Relaxed point defects in Sr3AlO4F (I4/mcm)

Each is one defect in a periodic cell, named by the atoms that it adds and removes. Nearby atoms may have rearranged, and its site needn't be the most stable one. Unless it was free, the lattice is the bulk crystal's, which may come from another functional.

Sr in place of one O atom (Al8F8O31Sr25, charge +3, atomic moments summing to 0.3 μB), loosely relaxed in r2SCAN:
72
Lattice="-6.7538 -6.7538 0 6.7538 -6.7538 0 0 0 11.1585" pbc="T T T"
Sr 4.542 -7.852 0.019
Sr -2.239 -7.872 0.051
F 3.303 -10.109 0.333
F 0.022 -6.722 0.285
O 0.361 -11.632 1.498
O -1.286 -9.53 1.634
O -4.324 -7.639 1.69
O -2.366 -5.67 1.748
O 1.159 -4.241 1.713
O -0.728 -2.316 1.698
O 2.525 -7.776 1.845
O 4.35 -5.525 1.853
Al -1.127 -11.133 2.312
Al -3.413 -6.588 2.817
Sr -0.02 -6.428 2.828
Al 0.227 -3.301 2.835
Sr -2.623 -3.187 2.762
Sr -3.556 -9.757 2.937
Al 3.401 -6.654 2.917
Sr 0.174 -0.211 2.931
Sr 1.307 -10.118 2.96
O -4.464 -5.55 3.811
O 4.511 -7.576 3.939
O -0.803 -4.242 3.929
O -0.787 -11.059 4.027
O -2.552 -7.561 4.014
O 2.415 -5.748 4.048
O 1.06 -2.315 4.02
F 0.591 -8.344 4.147
F 3.193 -9.978 5.118
F -3.372 -10.057 5.635
Sr -1.196 -8.881 5.626
Sr -2.266 -5.512 5.598
Sr -4.492 -7.814 5.746
Sr 2.281 -7.711 5.71
Sr 4.541 -5.535 5.685
Sr 1.145 -4.455 5.692
Sr -1.131 -2.184 5.675
Sr 1.104 -11.296 5.845
F -6.731 -6.735 5.758
O 0.984 -9.124 7.116
O -1.068 -4.232 7.229
O -2.431 -7.667 7.278
O 4.296 -7.736 7.279
O -4.232 -5.672 7.275
O 2.456 -5.719 7.297
O 0.93 -2.389 7.343
O -0.973 -11.015 7.394
Sr -3.446 -10.031 8.321
Al 0.077 -9.959 8.357
Al 3.334 -6.768 8.41
Al -3.335 -6.677 8.423
Sr -0.054 -6.676 8.431
Al -0.076 -3.384 8.416
Sr -0.057 -0.116 8.393
Sr 3.402 -10.098 8.451
O 1.089 -10.876 9.5
O -0.83 -8.956 9.5
O 2.356 -7.718 9.537
O -4.337 -7.628 9.511
O 0.86 -4.389 9.528
O 4.31 -5.92 9.568
O -2.38 -5.742 9.573
O -1.055 -2.46 9.565
Sr -1.123 -11.202 10.694
F -3.381 -10.097 10.846
F -0.025 -0.047 10.856
Sr 1.117 -8.891 11.118
Sr -4.576 -5.622 11.129
Sr 1.169 -2.21 11.095
Sr 2.261 -5.543 11.155
Sr -1.115 -4.502 11.156

Sr in place of one O atom (Al8F8O31Sr25, charge +1, atomic moments summing to 0.5 μB), loosely relaxed in r2SCAN:
72
Lattice="-6.7538 -6.7538 0 6.7538 -6.7538 0 0 0 11.1585" pbc="T T T"
Sr 1.151 -8.98 0.026
O 4.499 -5.659 1.541
O 0.901 -11.203 1.583
O -1.072 -9.235 1.584
O -4.403 -7.769 1.644
O 2.552 -7.58 1.627
O -2.485 -5.858 1.618
O 0.88 -4.387 1.609
O -1.008 -2.489 1.608
Sr -0.34 -6.596 2.606
Sr -3.222 -3.712 2.606
Al 0.027 -10.106 2.744
Al 3.6 -6.536 2.67
Sr 0.023 -13.415 2.767
Sr -3.283 -10.106 2.768
Al -3.456 -6.827 2.776
Al -0.001 -3.375 2.761
O 4.519 -7.556 3.788
O 2.583 -5.605 3.78
O -0.948 -11.081 3.92
O -2.426 -7.713 3.894
O -4.336 -5.797 3.9
O -1.007 -4.38 3.851
O 0.93 -2.449 3.932
Sr 2.047 -8.078 3.97
F 3.281 -9.934 5.42
F 0.198 -6.85 5.4
Sr 1.179 -4.539 5.526
Sr -1.161 -2.2 5.53
Sr 1.085 -11.302 5.595
F -3.391 -10.101 5.588
Sr -1.174 -9.042 5.589
Sr -4.538 -7.915 5.567
F -6.723 -6.769 5.582
Sr -2.262 -5.635 5.558
Sr 4.5 -5.632 5.559
Sr 2.199 -7.937 6.659
O 0.707 -9.4 7.232
O -2.372 -7.667 7.219
O -4.297 -5.754 7.226
O -1.013 -4.395 7.2
O 0.921 -2.454 7.21
O 4.515 -7.572 7.323
O 2.557 -5.621 7.317
O -1.127 -11.268 7.411
Al -3.402 -6.782 8.342
Al -0.045 -3.424 8.326
Sr 0.004 -0.054 8.347
Sr 3.323 -3.379 8.353
Al -0.131 -10.257 8.451
Sr -0.223 -6.728 8.52
Al 3.534 -6.595 8.451
Sr -3.345 -3.599 8.524
O 2.402 -7.734 9.273
O -4.369 -7.756 9.441
O 0.984 -11.1 9.529
O -0.985 -9.153 9.53
O -2.445 -5.824 9.5
O 0.869 -4.415 9.479
O -1.04 -2.516 9.479
O 4.331 -5.782 9.713
F -0.001 -0.074 11.046
Sr -1.077 -11.209 11.138
Sr -2.322 -7.952 11.133
Sr 4.537 -7.894 11.146
Sr -4.575 -5.697 11.129
Sr -1.129 -4.506 11.116
F 3.301 -3.38 11.078
Sr 1.093 -2.282 11.125
F -0.047 -6.78 11.153
Sr 2.232 -5.596 11.15
F -3.401 -3.422 11.154

Sr in place of one O atom (Al8F8O31Sr25, charge -1, atomic moments summing to 0.4 μB), loosely relaxed in r2SCAN:
72
Lattice="-6.7538 -6.7538 0 6.7538 -6.7538 0 0 0 11.1585" pbc="T T T"
F 3.351 -10.142 0.018
Sr 1.152 -8.951 0.091
Sr 2.21 -5.637 0.06
F 3.254 -3.421 0.111
O -1.236 -9.322 1.524
O 0.879 -11.148 1.568
O -4.556 -7.682 1.64
O 2.746 -7.606 1.605
O 4.849 -5.954 1.566
O -2.659 -5.786 1.585
O 0.811 -4.397 1.589
O -1.001 -2.437 1.631
Sr -0.678 -6.78 2.494
Sr -3.345 -10 2.749
Al 0.01 -9.982 2.738
Al 3.769 -6.625 2.709
Sr -3.322 -3.453 2.662
Sr 0.084 -13.337 2.841
Al -3.591 -6.743 2.766
Al -0.046 -3.404 2.767
O 2.876 -5.42 3.649
Sr 1.535 -7.597 3.716
O -2.6 -7.724 3.861
O -1.092 -4.338 3.876
O 0.948 -2.516 3.936
O -0.847 -11.056 3.956
O 4.324 -7.679 4.025
O -4.412 -5.77 3.954
Sr 4.546 -5.599 5.548
Sr 1.222 -4.611 5.462
F 0.013 -0.04 5.513
Sr 1.154 -11.246 5.612
Sr -1.147 -9.017 5.552
Sr -4.536 -7.926 5.579
F 0.094 -6.809 5.626
Sr -2.235 -5.657 5.604
Sr -1.101 -2.295 5.578
F -3.373 -10.111 5.708
Sr 2.496 -8.096 6.207
F -3.227 -3.516 6.193
O -2.372 -7.669 7.192
O 2.494 -5.776 7.232
O -0.771 -4.55 7.185
O 0.911 -2.422 7.232
O -0.929 -11.201 7.29
O 0.765 -9.103 7.281
O -4.447 -5.928 7.262
O 4.552 -7.579 7.383
Sr -6.706 -6.773 8.241
Al -3.395 -6.825 8.345
Sr -0.038 -6.783 8.334
Al 0.022 -3.486 8.333
Al -0.065 -10.143 8.401
Al 3.446 -6.657 8.44
Sr 3.346 -3.44 8.377
Sr -3.38 -3.506 8.617
O 2.459 -7.748 9.434
O 1.023 -10.983 9.502
O -1.085 -9.208 9.483
O -4.283 -7.867 9.46
O -2.497 -5.797 9.477
O 1.002 -4.385 9.5
O -1.053 -2.644 9.467
O 4.211 -5.638 9.607
F 0.026 -0.067 10.739
Sr -1.087 -11.226 11.123
Sr -2.367 -7.967 11.071
Sr 4.584 -7.876 11.095
F -0.092 -6.799 11.093
Sr -4.602 -5.657 11.113
Sr -1.169 -4.537 11.129
Sr 1.059 -2.295 11.122

Sr in place of one O atom (Al8F8O31Sr25, charge -3, atomic moments summing to 0.3 μB), loosely relaxed in r2SCAN:
72
Lattice="-6.7538 -6.7538 0 6.7538 -6.7538 0 0 0 11.1585" pbc="T T T"
Sr 1.152 -8.923 0.142
Sr 2.188 -5.645 0.118
F 3.239 -3.417 0.109
O -1.261 -9.346 1.518
O 4.894 -5.982 1.531
O 0.866 -11.164 1.568
O -4.585 -7.678 1.619
O 2.864 -7.653 1.551
O -2.73 -5.764 1.565
O 0.777 -4.338 1.583
O -0.99 -2.388 1.555
Sr -0.747 -6.836 2.46
Sr -3.37 -3.4 2.622
Al 3.812 -6.644 2.679
Sr -3.382 -9.973 2.755
Al 0.018 -9.957 2.765
Al -3.621 -6.745 2.757
Al -0.106 -3.349 2.757
Sr 0.072 -13.316 2.874
Sr 1.517 -7.559 3.642
O 2.929 -5.409 3.572
O -2.713 -7.79 3.851
O -1.285 -4.091 3.853
O 0.935 -2.52 3.938
O -0.814 -11.093 3.965
O 4.451 -7.599 4.013
O -4.427 -5.79 3.964
Sr 1.208 -4.709 5.407
Sr -1.107 -8.977 5.545
Sr -2.148 -5.673 5.51
Sr 4.553 -5.575 5.534
Sr 1.183 -11.234 5.614
Sr -4.536 -7.931 5.591
F -6.721 -6.778 5.563
Sr -1.106 -2.275 5.587
F -3.379 -10.107 5.66
F 0.327 -6.999 6.076
Sr 2.501 -8.102 6.21
F -3.156 -3.534 6.226
O -0.712 -4.587 7.144
O -2.405 -7.685 7.181
O 2.57 -5.678 7.226
O -0.992 -11.172 7.307
O -4.451 -5.91 7.297
O 0.898 -2.391 7.277
O 0.988 -9.335 7.37
O 4.576 -7.525 7.4
Sr -6.694 -6.758 8.23
Al -3.388 -6.825 8.345
Al 0.01 -3.509 8.321
Sr 3.352 -3.439 8.33
Al -0.066 -10.19 8.427
Sr -0.005 -6.769 8.42
Al 3.449 -6.611 8.432
Sr -3.518 -3.533 8.593
O 2.431 -7.676 9.431
O -1.094 -2.693 9.44
O -1.049 -9.175 9.471
O -4.265 -7.868 9.47
O -2.492 -5.806 9.479
O 0.981 -4.401 9.51
O 0.93 -11.097 9.553
O 4.195 -5.611 9.63
F 0.024 -0.104 10.704
Sr 4.585 -7.875 11.029
F -0.102 -6.778 11.018
Sr -1.091 -11.224 11.14
F 3.313 -10.147 11.111
Sr -2.36 -7.97 11.07
Sr -4.627 -5.676 11.125
Sr 1.046 -2.309 11.105
Sr -1.209 -4.534 11.152

Al in place of one F atom (Al9F7O32Sr24, charge +2), loosely relaxed in r2SCAN:
72
Lattice="-6.7538 -6.7538 0 6.7538 -6.7538 0 0 0 11.1585" pbc="T T T"
Sr -4.471 -5.635 0.067
Sr 1.176 -2.24 0.126
Sr -1.252 -11.106 0.306
Sr 4.26 -7.999 0.268
O 1.023 -10.96 1.646
O -2.369 -5.771 1.63
O -0.913 -9.049 1.689
O -4.245 -7.723 1.703
O 2.256 -7.697 1.689
O 4.12 -5.745 1.72
O 0.927 -4.405 1.662
O -1.078 -2.573 1.673
Sr 6.707 -6.721 2.736
Al 0.042 -10.03 2.816
Al -3.278 -6.729 2.799
Sr -0.023 -6.743 2.816
Al -0.035 -3.466 2.805
Sr 3.289 -3.389 2.839
Al 3.207 -6.754 2.853
Sr -3.385 -3.441 2.907
O -0.948 -11.077 3.84
O 4.23 -7.745 3.894
O -4.244 -5.74 3.901
O 0.964 -2.465 3.866
O 0.959 -9.134 4.033
O -2.314 -7.649 3.973
O 2.28 -5.843 4.042
O -0.95 -4.397 4
F -6.738 -6.759 5.249
F -3.366 -10.122 5.446
Sr -4.425 -7.896 5.405
Sr 1.153 -11.241 5.485
Sr 4.451 -5.609 5.479
F -3.371 -3.386 5.549
Sr -1.154 -2.254 5.451
Sr -1.115 -9.013 5.637
Sr 2.225 -7.906 5.702
Sr -2.197 -5.625 5.667
Sr 1.138 -4.489 5.682
F 0.036 -6.75 5.96
O -1.011 -11.185 7.124
O 1.07 -2.347 7.136
O 4.355 -7.709 7.173
O -4.308 -5.811 7.193
O -2.439 -7.799 7.271
O 1.096 -9.516 7.443
O 2.581 -5.632 7.415
O -1.05 -4.013 7.357
Sr -6.587 -6.785 7.608
Sr -3.352 -3.408 8.226
Sr -3.421 -10.003 8.333
Al -0.082 -10.439 8.416
Al -3.383 -6.785 8.373
Al 3.526 -6.756 8.419
Al 0.046 -3.065 8.391
Sr 0.04 -6.666 8.481
O -0.548 -1.652 9.437
O 0.457 -11.863 9.489
O -4.281 -7.749 9.549
O 2.428 -7.606 9.524
O -2.383 -5.81 9.454
O -0.89 -9.394 9.589
O 0.815 -4.124 9.57
O 4.65 -6.074 9.668
Al 6.319 -6.652 10.169
F 3.313 -10.165 10.803
F -0.013 -6.734 11.038
Sr 1.104 -8.95 11.133
Sr -2.235 -7.88 11.135
Sr 2.196 -5.569 11.134
F 3.345 -3.376 11.104
Sr -1.158 -4.528 11.157

Al in place of one F atom (Al9F7O32Sr24, charge +4), loosely relaxed in r2SCAN:
72
Lattice="-6.7538 -6.7538 0 6.7538 -6.7538 0 0 0 11.1585" pbc="T T T"
Sr -2.208 -7.895 0.01
Sr -1.133 -4.547 0.005
Sr -1.24 -11.117 0.197
Sr 4.368 -7.995 0.199
Sr -4.358 -5.5 0.203
Sr 1.245 -2.394 0.202
O 0.864 -11.09 1.661
O -0.944 -9.065 1.666
O 2.311 -7.702 1.666
O -4.351 -7.604 1.657
O 4.332 -5.888 1.659
O -2.302 -5.821 1.66
O 0.94 -4.451 1.661
O -0.856 -2.414 1.661
Al -0.028 -10.046 2.82
Sr -6.744 -6.752 2.778
Sr -0.002 -6.754 2.807
Al 3.291 -6.782 2.82
Al -3.294 -6.723 2.815
Al 0.032 -3.464 2.819
Sr 3.365 -10.126 2.962
Sr 3.377 -3.387 2.957
O -1.044 -10.985 3.915
O 4.221 -7.804 3.917
O -4.226 -5.708 3.917
O 1.053 -2.535 3.919
O 0.956 -9.137 3.99
O -2.387 -7.711 3.983
O 2.386 -5.793 3.987
O -0.957 -4.371 3.984
F 0.002 -0.007 5.14
Sr 1.146 -11.193 5.458
Sr -4.434 -7.902 5.458
Sr 4.439 -5.614 5.461
Sr -1.143 -2.32 5.454
F -3.371 -10.133 5.577
F 3.374 -10.126 5.582
Sr -1.15 -8.986 5.687
Sr 2.229 -7.895 5.695
Sr -2.236 -5.602 5.687
Sr 1.149 -4.523 5.694
F -0.004 -6.753 5.986
O -0.995 -11.184 7.177
O 4.427 -7.763 7.181
O -4.427 -5.749 7.18
O 1.015 -2.333 7.184
O 1.086 -9.45 7.437
O -2.684 -7.831 7.436
O 2.707 -5.665 7.438
O -1.081 -4.055 7.435
Sr 0.001 -0.007 7.385
Sr -3.373 -10.128 8.241
Sr 3.382 -10.124 8.252
Al -0.045 -10.392 8.438
Al 3.641 -6.802 8.439
Al -3.633 -6.703 8.436
Al 0.051 -3.117 8.44
Sr -0.049 -6.753 8.504
O 0.521 -11.745 9.619
O -0.854 -9.308 9.569
O 2.563 -7.61 9.573
O -4.983 -7.263 9.621
O 5 -6.242 9.616
O -2.544 -5.912 9.574
O 0.847 -4.203 9.575
O -0.505 -1.758 9.617
Al -6.746 -6.752 9.791
F -3.369 -3.375 10.893
F 3.377 -3.381 10.886
F -0.001 -6.76 11.036
Sr 1.138 -8.965 11.155
Sr 2.205 -5.623 11.152

Al in place of one F atom (Al9F7O32Sr24, charge -2, atomic moments summing to 0.8 μB), loosely relaxed in r2SCAN:
72
Lattice="-6.7538 -6.7538 0 6.7538 -6.7538 0 0 0 11.1585" pbc="T T T"
Sr 1.139 -8.977 -0.001
F 0.001 -6.753 0.016
Sr 2.226 -5.617 -0.001
Sr -1.138 -4.528 -0.001
Al 0.004 -0.004 0.036
O 1.245 -10.81 1.718
O -0.923 -9.15 1.688
O -4.051 -8.004 1.718
O 2.393 -7.676 1.688
O -2.396 -5.831 1.689
O 4.062 -5.514 1.716
O 0.925 -4.359 1.689
O -1.242 -2.696 1.719
Sr -3.37 -10.133 2.789
Al 0.085 -10.078 2.803
Al -3.324 -6.841 2.803
Sr 0.001 -6.753 2.817
Al 3.325 -6.671 2.802
Sr -3.376 -3.378 2.784
Al -0.082 -3.429 2.803
Sr 6.751 -6.754 3.019
O -0.846 -11.115 3.923
O 4.361 -7.602 3.923
O -4.362 -5.91 3.923
O 0.845 -2.391 3.925
O 0.943 -9.095 3.996
O -2.337 -7.695 3.997
O 2.344 -5.811 3.996
O -0.938 -4.416 3.995
Sr 1.169 -11.267 5.582
F -3.375 -10.13 5.563
Sr -1.087 -9.005 5.577
Sr -4.511 -7.924 5.583
Sr 2.251 -7.842 5.576
F 0.003 -6.755 5.601
Sr -2.248 -5.668 5.576
Sr 4.511 -5.585 5.582
Sr 1.09 -4.502 5.577
F -3.376 -3.379 5.558
Sr -1.168 -2.243 5.582
F 0 0 5.607
O -0.858 -11.109 7.237
O 0.956 -9.109 7.157
O -2.352 -7.705 7.157
O 4.354 -7.615 7.236
O -4.354 -5.894 7.238
O 2.355 -5.801 7.158
O -0.951 -4.402 7.157
O 0.856 -2.396 7.238
Sr 6.75 -6.753 8.205
Al 0.083 -10.077 8.35
Sr 0.001 -6.752 8.337
Al 3.322 -6.675 8.35
Sr -3.374 -10.131 8.378
Al -3.321 -6.835 8.352
Sr -3.376 -3.381 8.377
Al -0.081 -3.431 8.351
O 1.223 -10.83 9.438
O -4.071 -7.98 9.438
O 4.081 -5.535 9.436
O -1.228 -2.682 9.435
O -0.916 -9.135 9.461
O 2.379 -7.67 9.462
O -2.379 -5.836 9.462
O 0.918 -4.373 9.463
F 3.377 -10.129 11.127
F 3.382 -3.381 11.117
Sr -1.247 -11.117 11.151
Sr 4.366 -8.004 11.152
Sr -2.222 -7.891 11.157
Sr -4.362 -5.502 11.152
Sr 1.257 -2.395 11.155

Al in place of one F atom (Al9F7O32Sr24, charge -4), loosely relaxed in r2SCAN:
72
Lattice="-6.7538 -6.7538 0 6.7538 -6.7538 0 0 0 11.1585" pbc="T T T"
Sr 1.194 -8.984 0.018
Sr -2.29 -7.891 0.011
Sr 2.108 -5.584 0.041
Sr 4.466 -7.939 0.119
Sr -1.518 -10.937 0.203
F -3.278 -3.375 0.471
F 3.077 -3.219 0.624
O 2.246 -7.631 1.722
O -4.526 -7.511 1.658
O -2.299 -5.949 1.675
O 0.706 -4.586 1.711
O -0.796 -2.284 1.721
O 1.037 -10.961 1.775
O -0.864 -8.986 1.751
O 4.212 -5.742 1.827
Sr -0.009 -13.331 2.478
Al 0.038 -10.017 2.849
Al -3.404 -6.75 2.768
Sr -0.07 -6.745 2.761
Al -0.021 -3.432 2.788
Sr 3.283 -10.142 2.906
Al 3.251 -6.769 2.858
Sr 3.348 -3.479 2.98
O -0.996 -10.983 3.903
O 4.137 -7.852 3.925
O -2.537 -7.809 3.919
O -4.225 -5.703 3.935
O -1.118 -4.273 3.911
O 1.013 -9.164 4.042
O 2.411 -5.766 4.032
O 1.082 -2.69 3.963
F 0.021 -0.06 5.107
Sr -1.166 -2.311 5.428
Sr -4.488 -7.959 5.459
F -0.009 -6.755 5.493
Sr 4.546 -5.65 5.524
Sr 1.156 -11.271 5.61
F 3.349 -10.153 5.644
F -3.329 -10.146 5.558
Sr -1.051 -9.032 5.645
Sr -2.274 -5.682 5.601
Sr 2.256 -7.849 5.726
Sr 1.134 -4.584 5.682
O -0.844 -11.152 7.107
O 4.4 -7.671 7.086
O -4.392 -6.073 7.11
O -1.034 -4.343 7.078
O 0.913 -9.194 7.224
O -2.294 -7.686 7.167
O 2.644 -5.748 7.197
O 0.955 -2.601 7.231
Sr 0.042 -0.338 7.666
Sr -3.267 -10.09 8.13
Sr 3.497 -9.791 8.251
Al -0.102 -3.566 8.347
Al -3.38 -6.884 8.361
Sr 0.07 -7.034 8.473
Al 0.15 -10.472 8.584
Al 3.719 -6.484 8.571
O -3.919 -8.193 9.419
O 1.716 -10.489 9.468
O 2.612 -7.567 9.545
O -2.465 -5.911 9.512
O 0.723 -4.621 9.45
O -1.161 -2.75 9.491
O -0.809 -9.232 9.56
O 3.702 -5.011 9.65
Al -0.298 -13 10.104
Sr 1.063 -2.12 10.976
F -0.048 -6.84 11.058
Sr -4.536 -5.452 11.076
Sr -1.176 -4.582 11.13

Al in place of one F atom (Al9F7O32Sr24, charge +3, atomic moments summing to 0.4 μB), loosely relaxed in r2SCAN:
72
Lattice="-6.7538 -6.7538 0 6.7538 -6.7538 0 0 0 11.1585" pbc="T T T"
Sr -2.214 -7.902 0.006
Sr -1.144 -4.542 0.003
Sr -1.21 -11.151 0.196
Sr 4.4 -7.963 0.196
Sr -4.393 -5.542 0.195
Sr 1.211 -2.358 0.195
O 0.952 -11.002 1.681
O -0.946 -9.066 1.668
O -4.254 -7.701 1.685
O 2.313 -7.704 1.668
O -2.309 -5.811 1.668
O 4.247 -5.803 1.681
O 0.949 -4.444 1.668
O -0.945 -2.504 1.684
Al -0.01 -10.024 2.824
Sr -6.749 -6.753 2.763
Sr 0.001 -6.755 2.806
Al 3.269 -6.766 2.824
Al -3.269 -6.743 2.826
Al 0.014 -3.487 2.826
Sr 3.373 -10.125 2.92
Sr 3.375 -3.387 2.921
O -1.013 -11.002 3.899
O 4.245 -7.772 3.899
O -4.247 -5.739 3.899
O 1.02 -2.511 3.901
O 0.935 -9.103 4.012
O -2.347 -7.686 4.012
O 2.35 -5.819 4.012
O -0.931 -4.407 4.012
F 0.003 -0.004 5.198
Sr 1.148 -11.202 5.462
F -3.372 -10.131 5.536
F 3.377 -10.129 5.537
Sr -4.444 -7.903 5.459
Sr 4.451 -5.61 5.458
Sr -1.145 -2.308 5.456
Sr -1.141 -8.99 5.695
Sr 2.232 -7.896 5.705
Sr -2.236 -5.608 5.695
Sr 1.147 -4.522 5.706
F -0.001 -6.754 6.003
O -1.004 -11.156 7.16
O 4.403 -7.765 7.161
O -4.399 -5.75 7.161
O 1.012 -2.356 7.163
O 1.092 -9.445 7.421
O -2.677 -7.837 7.423
O 2.701 -5.659 7.421
O -1.087 -4.067 7.423
Sr 0.002 -0.003 7.509
Sr -3.369 -10.13 8.25
Sr 3.38 -10.12 8.251
Al -0.036 -10.39 8.429
Al 3.639 -6.792 8.43
Al -3.633 -6.715 8.432
Al 0.041 -3.119 8.433
Sr -0.054 -6.759 8.51
O 0.548 -11.714 9.572
O -0.846 -9.297 9.561
O 2.555 -7.604 9.565
O -4.959 -7.296 9.572
O 4.968 -6.207 9.568
O -2.532 -5.918 9.564
O 0.84 -4.212 9.568
O -0.541 -1.788 9.569
Al -6.751 -6.751 9.974
F -3.372 -3.378 10.886
F 3.377 -3.378 10.884
F -0.002 -6.757 11.045
Sr 2.208 -5.611 11.148
Sr 1.148 -8.964 11.15

Al in place of one F atom (Al9F7O32Sr24, charge +1, atomic moments summing to 0.4 μB), relaxed in r2SCAN:
72
Lattice="-6.7538 -6.7538 0 6.7538 -6.7538 0 0 0 11.1585" pbc="T T T"
Sr 2.227 -5.574 0.011
Sr 4.298 -8.066 0.142
Sr -4.482 -5.663 0.102
F 3.338 -3.368 0.11
Sr 1.175 -2.22 0.107
Sr -1.251 -11.077 0.347
O -2.398 -5.774 1.636
O 1.012 -10.969 1.668
O -0.869 -9.01 1.695
O -4.257 -7.736 1.721
O 2.283 -7.724 1.653
O 4.145 -5.759 1.742
O 0.934 -4.399 1.662
O -1.083 -2.561 1.673
Sr 6.639 -6.722 2.715
Al 0.054 -10.016 2.826
Al 3.218 -6.793 2.836
Al -3.292 -6.739 2.81
Sr -0.009 -6.742 2.815
Al -0.044 -3.467 2.792
Sr 3.266 -3.37 2.831
Sr -3.392 -3.436 2.873
O -0.955 -11.052 3.846
O 4.242 -7.761 3.896
O -4.238 -5.741 3.92
O 0.951 -2.481 3.868
O 0.982 -9.137 4.043
O -2.32 -7.666 3.967
O 2.27 -5.885 4.022
O -0.954 -4.418 3.972
F -6.75 -6.752 5.217
Sr -4.452 -7.912 5.42
F 3.358 -3.381 5.442
Sr 1.165 -11.24 5.489
Sr 4.434 -5.608 5.456
Sr -1.155 -2.28 5.468
Sr -1.125 -9.025 5.645
Sr -2.202 -5.653 5.641
F -3.359 -3.406 5.568
Sr 1.114 -4.485 5.669
Sr 2.233 -7.935 5.751
F 0.036 -6.78 5.921
O -1.031 -11.173 7.119
O 0.952 -2.33 7.136
O -2.496 -7.844 7.217
O 4.4 -7.662 7.162
O -4.306 -5.85 7.199
O -0.957 -4.173 7.265
O 1.098 -9.533 7.45
O 2.553 -5.658 7.397
Sr -6.612 -6.742 7.582
Sr -3.489 -10.011 8.349
Sr -3.331 -3.583 8.267
Al -0.103 -10.418 8.416
Al -3.37 -6.837 8.369
Al 3.542 -6.743 8.415
Sr 0.095 -6.412 8.448
Al -0.103 -3.036 8.453
O -2.394 -5.816 9.431
O -0.325 -1.409 9.445
O 0.489 -11.808 9.489
O 2.442 -7.567 9.528
O 0.867 -4.098 9.548
O -0.947 -9.423 9.6
O -4.168 -7.831 9.577
O 4.657 -6.018 9.655
Al 6.348 -6.544 10.198
F 3.199 -10.214 10.931
F 0.006 -6.712 11.003
Sr 1.091 -8.94 11.087
Sr -2.209 -7.873 11.126
Sr -1.162 -4.53 11.155

Al in place of one F atom (Al9F7O32Sr24, charge -1, atomic moments summing to 1.2 μB), loosely relaxed in r2SCAN:
72
Lattice="-6.7538 -6.7538 0 6.7538 -6.7538 0 0 0 11.1585" pbc="T T T"
Sr 1.129 -8.986 0
Sr -2.231 -7.878 0.001
F 0.001 -6.754 0.032
Sr 2.235 -5.63 0
Sr -1.126 -4.521 0
Al 0.002 -0.002 0.057
O 1.192 -10.872 1.698
O -0.945 -9.165 1.683
O -4.113 -7.952 1.7
O 2.412 -7.7 1.685
O -2.414 -5.807 1.683
O 4.117 -5.56 1.7
O 0.947 -4.341 1.682
O -1.194 -2.638 1.701
Al 0.069 -10.093 2.801
Al -3.338 -6.824 2.801
Sr 0.001 -6.753 2.828
Al 3.339 -6.685 2.802
Sr -3.377 -3.381 2.779
Al -0.067 -3.416 2.802
Sr 3.378 -3.379 2.781
Sr 6.753 -6.752 3.014
O -0.852 -11.131 3.922
O 4.379 -7.604 3.923
O -4.378 -5.903 3.92
O 0.853 -2.376 3.922
O 0.942 -9.105 3.978
O -2.345 -7.691 3.978
O 2.346 -5.816 3.979
O -0.935 -4.409 3.978
F -3.375 -3.378 5.548
F 3.378 -3.377 5.548
Sr 1.166 -11.263 5.586
Sr -1.095 -9.003 5.576
Sr -4.507 -7.918 5.584
Sr 2.251 -7.852 5.576
F 0.002 -6.755 5.611
Sr -2.248 -5.658 5.576
Sr 4.509 -5.591 5.585
Sr 1.098 -4.505 5.578
Sr -1.163 -2.247 5.582
F 0.001 -0.001 5.606
O -0.873 -11.118 7.24
O 0.96 -9.122 7.175
O -2.364 -7.712 7.175
O 4.365 -7.63 7.24
O -4.362 -5.883 7.239
O 2.369 -5.797 7.176
O -0.959 -4.384 7.175
O 0.873 -2.39 7.24
Sr -0.001 -0.003 8.198
Sr 0.001 -6.754 8.327
Sr -3.372 -10.131 8.379
Al 0.066 -10.09 8.352
Al -3.333 -6.82 8.352
Al 3.338 -6.69 8.352
Sr -3.375 -3.375 8.377
Al -0.063 -3.418 8.353
O 1.166 -10.896 9.457
O -0.932 -9.145 9.469
O -4.14 -7.918 9.458
O 2.39 -7.688 9.467
O -2.386 -5.821 9.467
O 4.146 -5.592 9.458
O 0.934 -4.367 9.468
O -1.162 -2.611 9.458
Sr -4.326 -5.508 11.146
F -3.376 -3.376 11.111
F 3.379 -3.378 11.105
Sr -1.244 -11.084 11.153
Sr 4.331 -7.998 11.154
Sr 1.248 -2.427 11.15
